Relaxed crystal structures

PtS (P42/m), relaxed in r2SCAN+D4:
{"group": "P4_2/m", "cell": {"a": 6.434, "c": 6.594}, "sites": [["Pt", "2e", 0, 0, 0.25], ["Pt", "2c", 0, 0.5, 0], ["Pt", "4j", 0.4711, 0.2552, 0], ["S", "8k", 0.1938, 0.3069, 0.2271]]}

PtI2 (Pnnm), relaxed in r2SCAN+D4:
{"group": "Pnnm", "cell": {"a": 4.425, "b": 11.964, "c": 3.852}, "sites": [["Pt", "2a", 0, 0, 0], ["I", "4g", 0.3288, 0.3675, 0]]}

PtI2 (Pnma), relaxed in r2SCAN+D4:
{"group": "Pnma", "cell": {"a": 16.088, "b": 3.852, "c": 6.945}, "sites": [["Pt", "4c", 0.1242, 0.25, 0.0813], ["I", "4c", 0.0629, 0.75, 0.2911], ["I", "4c", 0.1871, 0.75, 0.8731]]}

PtI2 (P21/c), relaxed in r2SCAN+D4:
{"group": "P2_1/c", "cell": {"a": 3.85, "b": 16.247, "c": 7.696, "beta": 116.67}, "sites": [["Pt", "4e", 0.1356, 0.1244, 0.4221], ["I", "4e", 0.1759, 0.6868, 0.8679], ["I", "4e", 0.4452, 0.0637, 0.2102]]}

PtI2 (Pnma), relaxed in r2SCAN+rVV10:
{"group": "Pnma", "cell": {"a": 15.67, "b": 3.85, "c": 6.904}, "sites": [["Pt", "4c", 0.1235, 0.25, 0.0806], ["I", "4c", 0.0613, 0.75, 0.2927], ["I", "4c", 0.188, 0.75, 0.8707]]}
